Relaxed crystal structures

YPt2Sn (P63/mmc), relaxed in PBE:
{"group": "P6_3/mmc", "cell": {"a": 4.567, "c": 9.11}, "sites": [["Y", "2c", "1/3", "2/3", 0.25], ["Sn", "2a", 0, 0, 0], ["Pt", "4f", "1/3", "2/3", 0.5891]]}

TaPtSn (F-43m), relaxed in PBE:
{"group": "F-43m", "cell": {"a": 6.297}, "sites": [["Ta", "4a", 0, 0, 0], ["Sn", "4b", 0.5, 0.5, 0.5], ["Pt", "4c", 0.25, 0.25, 0.25]]}

Ta4Pt5Sn5 (I-4), relaxed in PBE:
{"group": "I-4", "cell": {"a": 9.886, "c": 6.284}, "sites": [["Ta", "8g", 0.1989, 0.4014, -0.0031], ["Sn", "2b", 0, 0, 0.5], ["Sn", "8g", 0.2209, 0.4136, 0.4902], ["Pt", "2c", 0, 0.5, 0.25], ["Pt", "8g", 0.2156, 0.8914, 0.2761]]}

Ta5Pt6Sn6 (Cm), relaxed in PBE:
{"group": "Cm", "cell": {"a": 7.673, "b": 13.303, "c": 7.664, "beta": 109.47}, "sites": [["Ta", "4b", 0, 0.3341, 0], ["Ta", "2a", 0.4996, 0, 0.4991], ["Ta", "4b", 0.5011, 0.3319, 0.4996], ["Sn", "2a", 0.2249, 0, 0.7741], ["Sn", "2a", 0.762, 0, 0.2395], ["Sn", "4b", 0.7393, 0.3405, 0.2397], ["Sn", "4b", 0.268, 0.3484, 0.7574], ["Pt", "2a", 0.1356, 0, 0.405], ["Pt", "2a", 0.5944, 0, 0.865], ["Pt", "4b", 0.6359, 0.3179, 0.8659], ["Pt", "4b", 0.1249, 0.3334, 0.374]]}

Nb5Pt6Sn6 (Cm), relaxed in PBE:
{"group": "Cm", "cell": {"a": 7.678, "b": 13.319, "c": 7.666, "beta": 109.49}, "sites": [["Nb", "4b", 0, 0.3341, 0], ["Nb", "2a", 0.4986, 0, 0.4998], ["Nb", "4b", 0.5014, 0.3318, 0.4999], ["Sn", "2a", 0.226, 0, 0.7733], ["Sn", "2a", 0.7609, 0, 0.2406], ["Sn", "4b", 0.7399, 0.3399, 0.2406], ["Sn", "4b", 0.2666, 0.3474, 0.7575], ["Pt", "2a", 0.1349, 0, 0.4035], ["Pt", "2a", 0.5959, 0, 0.8655], ["Pt", "4b", 0.6349, 0.3189, 0.8665], ["Pt", "4b", 0.125, 0.3334, 0.3748]]}

Nb5Pt6Sn6 (C222), relaxed in PBE:
{"group": "C222", "cell": {"a": 6.307, "b": 18.756, "c": 6.287}, "sites": [["Nb", "4g", 0, 0.3343, 0], ["Nb", "2c", 0.5, 0, 0.5], ["Nb", "4h", 0, 0.164, 0.5], ["Sn", "2b", 0, 0.5, 0], ["Sn", "2d", 0, 0, 0.5], ["Sn", "4g", 0, 0.1568, 0], ["Sn", "4h", 0, 0.3256, 0.5], ["Pt", "8l", 0.2674, 0.088, 0.2678], ["Pt", "4k", 0.25, 0.25, 0.7665]]}

Hf4Pt5Sn6 (I-4), relaxed in PBE:
{"group": "I-4", "cell": {"a": 10.167, "c": 6.388}, "sites": [["Hf", "8g", 0.2002, 0.3989, 0.0005], ["Sn", "2a", 0, 0, 0], ["Sn", "2b", 0, 0, 0.5], ["Sn", "8g", 0.1976, 0.3995, 0.4995], ["Pt", "2c", 0, 0.5, 0.25], ["Pt", "8g", 0.203, 0.8993, 0.2511]]}

LaPt2Sn (P63/mmc), relaxed in PBE:
{"group": "P6_3/mmc", "cell": {"a": 4.651, "c": 9.575}, "sites": [["La", "2c", "1/3", "2/3", 0.25], ["Sn", "2a", 0, 0, 0], ["Pt", "4f", "1/3", "2/3", 0.5816]]}
